Relaxed structures: ZnS0.5Te0.5/AlAs0.5P0.5 on GaAs0.71P0.29(110)

Each layer is strained to the substrate's lattice, and an alloy is one quasirandom cell.

Bulk AlAs0.5P0.5, strained in its (110) plane (16 Al, 8 As and 8 P atoms), relaxed in r2SCAN+rVV10:
32
Lattice="7.9026 0 0 0 11.176 0 0 0 7.8439" pbc="T T T"
As 1.991 4.218 0.996
As 5.912 4.216 0.995
Al 7.9 5.634 1.029
Al 3.954 5.679 0.982
As 1.99 9.758 0.994
P 5.911 9.755 0.995
Al 7.854 11.124 0.983
Al 3.999 11.17 1.028
Al 2.024 2.745 2.944
Al 5.924 8.379 2.945
P 3.967 1.375 2.957
As 7.888 1.378 2.956
Al 5.879 2.791 2.989
P 3.965 7.012 2.956
P 7.888 7.014 2.957
Al 1.978 8.335 2.989
As 1.99 4.22 4.887
P 5.912 4.218 4.887
Al 3.998 5.633 4.9
Al 7.855 5.589 4.855
P 1.991 9.759 4.887
P 5.912 9.758 4.888
Al 3.954 11.125 4.855
Al 7.901 11.08 4.899
As 3.967 1.374 6.849
As 7.887 1.375 6.848
Al 5.924 2.837 6.815
P 3.967 7.01 6.848
As 7.889 7.012 6.849
Al 2.024 8.379 6.815
Al 1.977 2.791 6.862
Al 5.88 8.423 6.861

A superlattice of the two layers (32 Al, 16 As, 16 P, 16 S, 16 Te and 32 Zn atoms), relaxed in r2SCAN:
128
Lattice="7.9026 0 0 0 11.176 0 0 0 32.2084" pbc="T T T"
Zn 3.951 5.486 0.747
Zn 0.005 5.47 0.827
Zn 3.794 0.015 0.875
S 5.94 4.121 0.896
S 1.949 9.747 0.915
S 1.966 4.118 0.963
Te 5.953 9.769 1.029
Zn 0.151 0.153 1.054
Zn 6.074 2.783 2.843
Zn 1.976 8.485 2.877
S 0.061 1.446 3.043
Te 3.891 6.773 3.003
Te 3.908 1.402 3.076
Zn 1.848 2.943 3.076
Te 0.06 6.779 3.099
Zn 5.92 8.301 3.137
Zn 0.021 0.332 5.144
Zn 3.758 5.337 5.146
S 1.898 3.987 5.231
Te 5.971 4.005 5.171
Te 1.926 9.772 5.162
Te 5.978 9.806 5.222
Zn 3.932 0.167 5.381
Zn 0.16 5.522 5.379
Te 3.914 6.82 7.249
Zn 6.12 8.168 7.229
S 0.048 1.389 7.28
S 3.898 1.425 7.322
Zn 1.95 2.743 7.263
S 0.074 6.804 7.316
Zn 5.944 2.59 7.364
Zn 1.82 8.348 7.365
Zn 3.784 11.144 9.139
S 1.931 4.02 9.249
S 5.988 4.022 9.207
Zn 0.017 5.368 9.172
S 1.907 9.794 9.199
Zn 0.131 0.133 9.286
Zn 3.959 5.203 9.271
Te 5.96 9.757 9.272
Zn 6.089 2.754 11.147
Zn 1.968 8.508 11.127
S 0.064 1.422 11.276
Te 3.914 1.383 11.342
Te 3.884 6.78 11.328
Zn 1.841 2.917 11.355
Te 0.052 6.795 11.367
Zn 5.913 8.329 11.42
Zn 0.007 0.315 13.37
Te 5.971 3.988 13.448
Te 1.921 9.777 13.405
S 1.885 3.984 13.494
Zn 3.764 5.318 13.467
Te 5.985 9.8 13.526
Zn 3.94 0.142 13.657
Zn 0.134 5.529 13.67
S 0.016 1.362 15.539
Te 3.952 6.932 15.487
S 3.931 1.387 15.628
Zn 1.956 2.781 15.556
S 0.011 6.893 15.602
Zn 1.821 8.401 15.627
Zn 5.938 2.681 15.697
Zn 6.096 8.418 15.724
Al 3.985 0.029 17.517
Al 7.87 0.036 17.47
As 1.959 4.204 17.499
As 1.964 9.843 17.527
P 5.94 9.858 17.538
As 5.946 4.207 17.56
Al 0.004 5.641 17.56
Al 3.949 5.559 17.694
P 3.968 1.426 19.447
P 7.887 7.08 19.443
As 7.886 1.427 19.471
Al 2.012 2.785 19.468
P 3.968 7.083 19.506
Al 1.973 8.411 19.509
Al 5.931 8.465 19.467
Al 5.891 2.837 19.556
Al 3.953 0.004 21.357
As 1.992 4.281 21.401
P 5.909 4.283 21.435
Al 7.856 5.648 21.352
Al 3.997 5.702 21.444
P 1.994 9.809 21.424
P 5.911 9.812 21.422
Al 0 11.123 21.412
As 3.965 1.435 23.349
As 7.89 1.433 23.359
Al 1.977 2.853 23.378
Al 5.927 2.894 23.352
P 3.966 7.069 23.386
As 7.892 7.064 23.351
Al 2.024 8.435 23.353
Al 5.882 8.473 23.382
Al 7.855 0.012 25.346
Al 3.954 5.726 25.347
P 5.915 9.821 25.34
Al 4 0.052 25.37
As 1.991 4.264 25.369
As 5.915 4.267 25.379
Al 0.001 5.686 25.375
As 1.989 9.821 25.372
P 3.972 1.421 27.303
As 7.886 1.422 27.338
Al 2.026 2.782 27.318
P 3.969 7.08 27.295
P 7.888 7.078 27.29
Al 5.927 8.448 27.28
Al 5.881 2.843 27.376
Al 1.978 8.396 27.366
Al 3.95 0.016 29.215
As 1.992 4.277 29.247
Al 7.868 5.639 29.171
Al 3.986 5.691 29.219
P 5.914 9.814 29.229
P 5.912 4.279 29.274
P 1.994 9.812 29.289
Al 0.006 11.141 29.303
Al 5.893 8.314 31.063
As 0.015 1.451 31.247
As 3.944 1.461 31.181
Al 1.974 2.856 31.225
Al 5.937 2.85 31.18
As 0.02 6.997 31.181
P 3.935 7.01 31.178
Al 2.011 8.404 31.196
